Relaxed crystal structures

Ti2InSnC (P3m1), relaxed in r2SCAN:
{"group": "P3m1", "cell": {"a": 3.217, "c": 9.535}, "sites": [["C", "1a", 0, 0, 0], ["Ti", "1b", "1/3", "2/3", 0.1118], ["In", "1c", "2/3", "1/3", 0.3564], ["Sn", "1b", "1/3", "2/3", 0.6392], ["Ti", "1c", "2/3", "1/3", 0.8867]]}

Ti2InSnC (R3m), relaxed in r2SCAN:
{"group": "R3m", "cell": {"a": 3.2, "c": 28.866}, "sites": [["C", "3a", 0, 0, 0], ["Ti", "3a", 0, 0, 0.7041], ["In", "3a", 0, 0, 0.4508], ["Sn", "3a", 0, 0, 0.5492], ["Ti", "3a", 0, 0, 0.2951]]}

Ti2GaSnC (R3m), relaxed in r2SCAN:
{"group": "R3m", "cell": {"a": 3.15, "c": 27.807}, "sites": [["C", "3a", 0, 0, 0], ["Ti", "3a", 0, 0, 0.7068], ["Ga", "3a", 0, 0, 0.4484], ["Sn", "3a", 0, 0, 0.5438], ["Ti", "3a", 0, 0, 0.2933]]}

Ti12In5C8 (P-6m2), relaxed in r2SCAN:
{"group": "P-6m2", "cell": {"a": 3.125, "c": 40.896}, "sites": [["In", "1a", 0, 0, 0], ["Ti", "2h", "1/3", "2/3", 0.0597], ["C", "2i", "2/3", "1/3", 0.0849], ["Ti", "2g", 0, 0, 0.1165], ["C", "2h", "1/3", "2/3", 0.1481], ["Ti", "2i", "2/3", "1/3", 0.1733], ["In", "2g", 0, 0, 0.233], ["Ti", "2i", "2/3", "1/3", 0.2926], ["C", "2h", "1/3", "2/3", 0.3179], ["Ti", "2g", 0, 0, 0.3495], ["C", "2i", "2/3", "1/3", 0.3811], ["Ti", "2h", "1/3", "2/3", 0.4062], ["In", "2g", 0, 0, 0.4653]]}

Ti12Tl5C8 (P-6m2), relaxed in r2SCAN:
{"group": "P-6m2", "cell": {"a": 3.149, "c": 40.909}, "sites": [["Tl", "1a", 0, 0, 0], ["Ti", "2h", "1/3", "2/3", 0.0598], ["C", "2i", "2/3", "1/3", 0.0847], ["Ti", "2g", 0, 0, 0.1162], ["C", "2h", "1/3", "2/3", 0.1478], ["Ti", "2i", "2/3", "1/3", 0.1726], ["Tl", "2g", 0, 0, 0.2324], ["Ti", "2i", "2/3", "1/3", 0.2922], ["C", "2h", "1/3", "2/3", 0.3171], ["Ti", "2g", 0, 0, 0.3486], ["C", "2i", "2/3", "1/3", 0.3803], ["Ti", "2h", "1/3", "2/3", 0.4048], ["Tl", "2g", 0, 0, 0.4644]]}

Ti12Tl5C8 (R3m), relaxed in r2SCAN:
{"group": "R3m", "cell": {"a": 3.151, "c": 122.327}, "sites": [["Tl", "3a", 0, 0, 0], ["Ti", "3a", 0, 0, 0.3533], ["Ti", "3a", 0, 0, 0.3133], ["C", "3a", 0, 0, 0.695], ["C", "3a", 0, 0, 0.6384], ["Ti", "3a", 0, 0, 0.0388], ["Ti", "3a", 0, 0, 0.9612], ["C", "3a", 0, 0, 0.3827], ["C", "3a", 0, 0, 0.2839], ["Ti", "3a", 0, 0, 0.7244], ["Ti", "3a", 0, 0, 0.609], ["Tl", "3a", 0, 0, 0.0777], ["Tl", "3a", 0, 0, 0.9223], ["Ti", "3a", 0, 0, 0.7644], ["Ti", "3a", 0, 0, 0.569], ["C", "3a", 0, 0, 0.4393], ["C", "3a", 0, 0, 0.2274], ["Ti", "3a", 0, 0, 0.1165], ["Ti", "3a", 0, 0, 0.8835], ["C", "3a", 0, 0, 0.7938], ["C", "3a", 0, 0, 0.5396], ["Ti", "3a", 0, 0, 0.4686], ["Ti", "3a", 0, 0, 0.1981], ["Tl", "3a", 0, 0, 0.1554], ["Tl", "3a", 0, 0, 0.8448]]}
